Relaxed structures: P4/nmm Bi2OS2(001) on R-3 Ba2BiSbO6(01-12)

5 cells of Bi2OS2(001) on 2 of Ba2BiSbO6(01-12), with [2-10] along [2-201]; the film is strained by −2.9% and −3.7% in the plane and +3.4% along its normal. The learned potential PET-MAD placed the film on the substrate, for up to three pairs of terminations. DFT then relaxed up to 6 Å on each side of the interface, with the rest of the substrate held and the rest of the film rigid, and the same atoms of each slab alone.

The interface (20 Ba, 50 Bi, 80 O, 40 S and 10 Sb atoms), relaxed in r2SCAN+rVV10:
200
Lattice="6.0145 6.0659 0 -6.0145 6.0659 0 0 0 64" pbc="T T F"
O -2.992 8.901 7.441
O 3.022 8.901 7.441
Ba -0.361 2.922 7.621
Ba -0.361 8.988 7.621
Sb 2.796 3.008 9.333
O 1.27 4.339 9.254
Bi -0.201 6.025 9.348
Bi 5.813 6.025 9.348
Sb 2.796 9.074 9.333
O 1.27 10.405 9.254
O -1.718 4.401 9.395
O 4.297 4.401 9.395
O 1.352 1.627 9.591
O 1.352 7.693 9.591
O -1.719 7.723 9.698
O 4.296 7.723 9.698
O 2.744 3.295 11.321
O 2.744 9.361 11.321
Ba -3.217 6.058 11.36
Ba 2.797 6.058 11.36
Ba -0.191 3.034 11.46
O -0.128 5.795 11.489
Ba -0.191 9.1 11.46
O -0.128 11.861 11.489
O 1.102 1.538 13.325
O 1.102 7.604 13.325
O -1.702 7.316 13.354
O 4.312 7.316 13.354
Bi 2.852 3.033 13.542
Sb -0.155 6.066 13.542
Sb 5.859 6.066 13.542
Bi 2.852 9.099 13.542
O -4.622 4.816 13.73
O 1.392 4.816 13.73
O -1.412 4.528 13.759
O -1.412 10.594 13.759
O -0.152 0.288 15.519
O -0.152 6.354 15.519
Ba -0.139 3.033 15.684
Ba -3.127 6.066 15.671
Ba 2.887 6.066 15.671
Ba -0.139 9.099 15.684
O -3.114 8.811 15.836
O 2.9 8.811 15.836
O 1.356 4.283 17.625
O -1.853 4.571 17.596
O 4.161 4.571 17.596
O 1.356 10.349 17.625
Sb 2.904 3.033 17.813
Bi -0.103 6.066 17.813
Bi 5.911 6.066 17.813
Sb 2.904 9.099 17.813
O -1.563 1.783 18.001
O -4.368 7.561 18.03
O 1.647 7.561 18.03
O -1.563 7.849 18.001
O -3.107 3.321 19.79
O 2.907 3.321 19.79
Ba -0.068 3.033 19.942
Ba -0.068 9.099 19.942
Ba -3.094 6.066 19.955
Ba 2.92 6.066 19.955
O -0.055 5.778 20.107
O -0.055 11.844 20.107
O 1.205 1.538 21.867
O -1.599 7.316 21.896
O 4.415 7.316 21.896
O 1.205 7.604 21.867
Bi 2.955 3.033 22.084
Sb -0.052 6.066 22.084
Sb 5.963 6.066 22.084
Bi 2.955 9.099 22.084
O -1.309 4.528 22.301
O -4.519 4.816 22.272
O 1.496 4.816 22.272
O -1.309 10.594 22.301
Ba -0.043 3.018 24.137
O -0.038 0.202 24.155
O -0.015 6.351 24.16
O -3.022 8.816 24.244
Ba 0.014 9.128 24.186
Ba -3.03 6.046 24.28
Ba 2.991 6.109 24.261
O 2.852 8.904 24.346
O 1.492 4.412 25.878
O -1.599 10.498 25.94
O -1.567 4.44 25.965
O 1.482 1.646 26.167
O -1.544 1.712 26.226
Sb 2.954 3.048 26.187
O 1.516 10.498 26.197
Bi -0.04 0.049 26.3
Bi -0.026 6.115 26.291
O -1.531 7.76 26.252
Sb -3.022 3.077 26.368
O 1.506 7.801 26.532
Ba 0.093 3.11 27.921
Ba -0.326 9.23 28.041
O 2.916 3.211 28.085
O -2.655 3.297 28.315
S -0.997 1.109 30.529
S -3.534 6.03 30.518
Bi -2.421 3.521 30.651
S 0.139 4.793 30.673
S 1.222 8.373 30.816
S -2.189 9.634 31.007
Bi 2.566 5.987 31.147
Bi 1.366 2.378 31.268
Bi -1.168 7.104 31.327
Bi 0.167 10.881 31.402
S -2.329 3.583 33.467
S 2.506 5.988 33.645
S 1.302 2.322 33.733
S -1.114 7.185 33.789
S 0.105 10.877 33.849
Bi -1.106 1.14 35.121
Bi 0.096 4.78 35.121
Bi -3.512 5.993 35.121
Bi 1.299 8.419 35.121
Bi -2.309 9.632 35.121
O -0.505 2.959 36.414
O -4.114 4.172 36.414
O 1.902 4.173 36.427
O -1.707 5.386 36.427
O 4.306 5.385 36.414
O -5.316 6.599 36.427
O 0.698 6.598 36.414
O -2.911 7.811 36.414
O 3.104 7.812 36.427
O -0.504 9.025 36.427
Bi 1.301 2.352 37.719
Bi -2.308 3.565 37.719
Bi 2.504 5.991 37.719
Bi -1.105 7.204 37.719
Bi 0.098 10.844 37.719
S -1.106 1.142 39.143
S 0.097 4.782 39.143
S -3.512 5.995 39.143
S 1.3 8.421 39.143
S -2.309 9.634 39.143
Bi -1.104 1.139 41.66
Bi 0.099 4.778 41.66
Bi -3.51 5.991 41.66
Bi 1.302 8.418 41.66
Bi -2.307 9.631 41.66
S 1.303 2.348 42.183
S -2.306 3.561 42.183
S 2.506 5.988 42.183
S -1.103 7.201 42.183
S 0.1 10.84 42.183
S -1.104 1.135 45.043
S 0.099 4.774 45.043
S -3.51 5.987 45.043
S 1.301 8.414 45.043
S -2.307 9.627 45.043
Bi 1.302 2.351 45.565
Bi -2.307 3.564 45.565
Bi 2.505 5.99 45.565
Bi -1.104 7.204 45.565
Bi 0.099 10.843 45.565
S 1.3 2.351 48.084
S -2.308 3.564 48.084
S 2.503 5.991 48.084
S -1.105 7.204 48.084
S 0.097 10.844 48.084
Bi -1.106 1.14 49.508
Bi 0.096 4.78 49.508
Bi -3.512 5.993 49.508
Bi 1.299 8.419 49.508
Bi -2.309 9.632 49.508
O -0.505 2.959 50.801
O -4.114 4.172 50.801
O 1.902 4.173 50.814
O -1.707 5.386 50.814
O 4.306 5.385 50.801
O -5.316 6.599 50.814
O 0.698 6.598 50.801
O -2.911 7.811 50.801
O 3.104 7.812 50.814
O -0.504 9.025 50.814
Bi 1.301 2.352 52.106
Bi -2.308 3.565 52.106
Bi 2.504 5.991 52.106
Bi -1.105 7.204 52.106
Bi 0.098 10.844 52.106
S -1.112 1.139 53.515
S 0.091 4.779 53.515
S -3.518 5.992 53.515
S 1.294 8.418 53.515
S -2.315 9.632 53.515
Bi -1.111 1.148 56.02
Bi 0.092 4.788 56.02
Bi -3.517 6.001 56.02
Bi 1.294 8.427 56.02
Bi -2.314 9.64 56.02
S 1.299 2.356 56.552
S -2.31 3.569 56.552
S 2.502 5.996 56.552
S -1.107 7.209 56.552
S 0.096 10.848 56.552

The strained slab of P4/nmm Bi2OS2(001) alone (40 Bi, 20 O and 40 S atoms), relaxed in r2SCAN+rVV10:
100
Lattice="6.0145 6.0659 0 -6.0145 6.0659 0 0 0 40.32" pbc="T T F"
S -1.103 1.148 7.229
S 0.1 4.787 7.229
S -3.509 6 7.229
S 1.303 8.427 7.229
S -2.306 9.64 7.228
Bi 1.301 2.362 7.748
Bi -2.307 3.576 7.748
Bi 2.504 6.002 7.748
Bi -1.105 7.215 7.748
Bi 0.098 10.855 7.748
S 1.3 2.363 10.247
S -2.308 3.576 10.248
S 2.503 6.003 10.248
S -1.106 7.216 10.247
S 0.097 10.855 10.248
Bi -1.106 1.15 11.666
Bi 0.097 4.789 11.666
Bi -3.512 6.002 11.666
Bi 1.3 8.429 11.666
Bi -2.309 9.642 11.666
O -0.505 2.968 12.959
O -4.114 4.181 12.959
O 1.902 4.182 12.971
O -1.707 5.395 12.971
O 4.307 5.395 12.959
O -5.316 6.609 12.971
O 0.698 6.608 12.959
O -2.911 7.821 12.959
O 3.105 7.822 12.971
O -0.504 9.035 12.971
Bi 1.301 2.361 14.264
Bi -2.308 3.575 14.264
Bi 2.504 6.001 14.264
Bi -1.105 7.214 14.264
Bi 0.098 10.854 14.264
S -1.106 1.152 15.687
S 0.097 4.791 15.687
S -3.512 6.005 15.687
S 1.3 8.431 15.687
S -2.309 9.644 15.687
Bi -1.104 1.148 18.205
Bi 0.099 4.788 18.205
Bi -3.51 6.001 18.205
Bi 1.302 8.427 18.205
Bi -2.307 9.641 18.205
S 1.303 2.358 18.727
S -2.306 3.571 18.727
S 2.506 5.997 18.727
S -1.103 7.21 18.727
S 0.1 10.85 18.727
S -1.104 1.144 21.587
S 0.099 4.784 21.587
S -3.51 5.997 21.587
S 1.302 8.423 21.587
S -2.307 9.637 21.587
Bi 1.302 2.36 22.11
Bi -2.307 3.574 22.11
Bi 2.505 6 22.11
Bi -1.104 7.213 22.11
Bi 0.099 10.853 22.11
S 1.3 2.361 24.628
S -2.308 3.574 24.628
S 2.503 6 24.628
S -1.105 7.214 24.628
S 0.098 10.853 24.628
Bi -1.106 1.15 26.053
Bi 0.097 4.789 26.053
Bi -3.512 6.002 26.053
Bi 1.3 8.429 26.053
Bi -2.309 9.642 26.053
O -0.505 2.968 27.345
O -4.114 4.181 27.345
O 4.307 5.395 27.345
O 0.698 6.608 27.345
O -2.911 7.821 27.345
O 1.902 4.182 27.358
O -1.707 5.395 27.358
O -5.316 6.609 27.358
O 3.105 7.822 27.358
O -0.504 9.035 27.358
Bi 1.301 2.361 28.651
Bi -2.308 3.575 28.651
Bi 2.504 6.001 28.651
Bi -1.105 7.214 28.651
Bi 0.098 10.854 28.651
S -1.112 1.149 30.059
S 0.091 4.788 30.059
S -3.518 6.002 30.059
S 1.294 8.428 30.059
S -2.315 9.641 30.059
Bi -1.111 1.158 32.565
Bi 0.092 4.797 32.565
Bi -3.517 6.011 32.565
Bi 1.295 8.437 32.565
Bi -2.314 9.65 32.565
S 1.299 2.366 33.096
S -2.31 3.579 33.096
S 2.502 6.005 33.096
S -1.107 7.218 33.096
S 0.096 10.858 33.096

The interface (20 Ba, 50 Bi, 80 O, 40 S and 10 Sb atoms), relaxed in r2SCAN+rVV10:
200
Lattice="6.0145 6.0659 0 -6.0145 6.0659 0 0 0 64" pbc="T T F"
O -3.176 8.734 7.456
O 2.839 8.734 7.456
Ba -3.183 6.199 7.631
Ba 2.831 6.199 7.631
Sb 2.83 3.022 9.337
O -1.839 4.534 9.316
O 1.449 4.496 9.312
O 4.176 4.534 9.316
Sb 2.83 9.088 9.337
O 1.449 10.562 9.312
Bi -0.179 6.042 9.357
Bi 5.836 6.042 9.357
O 1.477 1.519 9.664
O -1.808 7.603 9.663
O 1.477 7.585 9.664
O 4.206 7.603 9.663
Ba -0.185 3.008 11.347
O -3.172 3.269 11.331
O 2.843 3.269 11.331
Ba -0.185 9.074 11.347
O -0.163 5.77 11.497
Ba -3.2 6.026 11.478
Ba 2.814 6.026 11.478
O -0.162 11.836 11.497
O 1.102 1.538 13.333
O 1.102 7.604 13.333
O -1.702 7.316 13.362
O 4.312 7.316 13.362
Bi 2.852 3.033 13.55
Sb -0.155 6.066 13.55
Sb 5.859 6.066 13.55
Bi 2.852 9.099 13.55
O -4.622 4.816 13.739
O 1.392 4.816 13.739
O -1.412 4.528 13.768
O -1.412 10.594 13.768
O -0.152 0.288 15.528
O -0.152 6.354 15.528
Ba -0.139 3.033 15.692
Ba -3.127 6.066 15.679
Ba 2.887 6.066 15.679
Ba -0.139 9.099 15.692
O -3.114 8.811 15.844
O 2.9 8.811 15.844
O 1.356 4.283 17.633
O -1.853 4.571 17.604
O 4.161 4.571 17.604
O 1.356 10.349 17.633
Sb 2.904 3.033 17.821
Bi -0.103 6.066 17.821
Bi 5.911 6.066 17.821
Sb 2.904 9.099 17.821
O -1.563 1.783 18.009
O -4.368 7.561 18.038
O 1.647 7.561 18.038
O -1.563 7.849 18.009
O -3.107 3.321 19.798
O 2.907 3.321 19.798
Ba -0.068 3.033 19.95
Ba -3.094 6.066 19.963
Ba 2.92 6.066 19.963
Ba -0.068 9.099 19.95
O -0.055 5.778 20.115
O -0.055 11.844 20.115
O 1.205 1.538 21.875
O -1.599 7.316 21.904
O 4.415 7.316 21.904
O 1.205 7.604 21.875
Bi 2.955 3.033 22.092
Sb -0.052 6.066 22.092
Sb 5.963 6.066 22.092
Bi 2.955 9.099 22.092
O -1.309 4.528 22.309
O -4.519 4.816 22.28
O 1.496 4.816 22.28
O -1.309 10.594 22.309
Ba -3.019 6.086 24.146
O -0.092 0.261 24.167
Ba 2.989 6.112 24.168
O 0 6.312 24.161
Ba -0.054 3.069 24.315
O -3.075 8.953 24.251
Ba 0 9.139 24.291
O 2.96 8.877 24.353
O -4.428 4.54 25.997
O -1.697 4.549 26.041
O 1.595 4.519 26.019
O 4.324 4.548 25.999
O -4.398 7.6 26.149
O -1.631 7.651 26.112
Sb 2.98 3.035 26.211
Bi -0.027 0.04 26.306
Bi -0.017 6.116 26.296
O 1.629 7.635 26.434
Sb 2.959 9.147 26.375
O 4.336 7.689 26.469
Ba -2.986 6.204 27.929
Ba 2.98 5.79 28.033
O 2.997 3.111 28.114
O -3.137 3.553 28.305
S 0.116 8.742 30.53
S -1.026 5.221 30.553
Bi -3.409 3.774 30.684
S -4.674 6.365 30.658
S 3.801 7.452 30.774
S 2.549 4.023 31.009
Bi 0.154 2.743 31.121
Bi -2.285 7.618 31.236
Bi -0.953 11.12 31.317
Bi 1.313 6.398 31.382
S -3.471 3.877 33.46
S 0.155 2.687 33.621
S -2.223 7.545 33.704
S 4.983 5.111 33.778
S 1.326 6.339 33.83
Bi 2.557 3.905 35.104
Bi -1.052 5.118 35.104
Bi -4.66 6.331 35.104
Bi 3.76 7.544 35.104
Bi 0.151 8.758 35.104
O -0.45 0.871 36.409
O 1.955 2.084 36.396
O -1.653 3.297 36.396
O 0.753 4.511 36.409
O -2.855 5.724 36.409
O 3.158 5.723 36.396
O -0.45 6.937 36.396
O 1.956 8.15 36.409
O -1.653 9.364 36.409
O 0.752 10.576 36.396
Bi 0.153 2.69 37.701
Bi -3.456 3.903 37.701
Bi 4.964 5.116 37.701
Bi 1.356 6.33 37.701
Bi -2.253 7.543 37.701
S 2.557 3.907 39.125
S -1.052 5.12 39.125
S -4.66 6.333 39.125
S 3.76 7.546 39.125
S 0.151 8.76 39.125
Bi 2.559 3.903 41.643
Bi -1.049 5.117 41.643
Bi -4.658 6.33 41.643
Bi 3.762 7.543 41.643
Bi 0.154 8.756 41.643
S 0.154 2.686 42.165
S -3.454 3.9 42.165
S 4.966 5.113 42.165
S 1.357 6.326 42.165
S -2.251 7.539 42.165
S 2.559 3.899 45.025
S -1.05 5.113 45.025
S -4.659 6.326 45.025
S 3.762 7.539 45.025
S 0.153 8.752 45.025
Bi 0.153 2.689 45.547
Bi -3.455 3.902 45.547
Bi 4.965 5.115 45.547
Bi 1.356 6.329 45.547
Bi -2.253 7.542 45.547
S 0.152 2.689 48.066
S -3.457 3.903 48.066
S 4.963 5.116 48.066
S 1.355 6.329 48.066
S -2.254 7.542 48.066
Bi 2.557 3.905 49.49
Bi -1.052 5.118 49.49
Bi -4.66 6.331 49.49
Bi 3.76 7.544 49.49
Bi 0.151 8.758 49.49
O -0.45 0.871 50.796
O 1.955 2.084 50.783
O -1.653 3.297 50.783
O 0.753 4.511 50.796
O -2.855 5.724 50.796
O 3.158 5.723 50.783
O -0.45 6.937 50.783
O 1.956 8.15 50.796
O -1.653 9.364 50.796
O 0.752 10.576 50.783
Bi 0.153 2.69 52.088
Bi -3.456 3.903 52.088
Bi 4.964 5.116 52.088
Bi 1.356 6.33 52.088
Bi -2.253 7.543 52.088
S 2.551 3.904 53.497
S -1.057 5.117 53.497
S -4.666 6.33 53.497
S 3.754 7.544 53.497
S 0.146 8.757 53.497
Bi 2.552 3.913 56.002
Bi -1.057 5.126 56.002
Bi -4.665 6.339 56.002
Bi 3.755 7.553 56.002
Bi 0.146 8.766 56.002
S 0.151 2.695 56.534
S -3.458 3.908 56.534
S 4.962 5.121 56.534
S 1.354 6.334 56.534
S -2.255 7.547 56.534
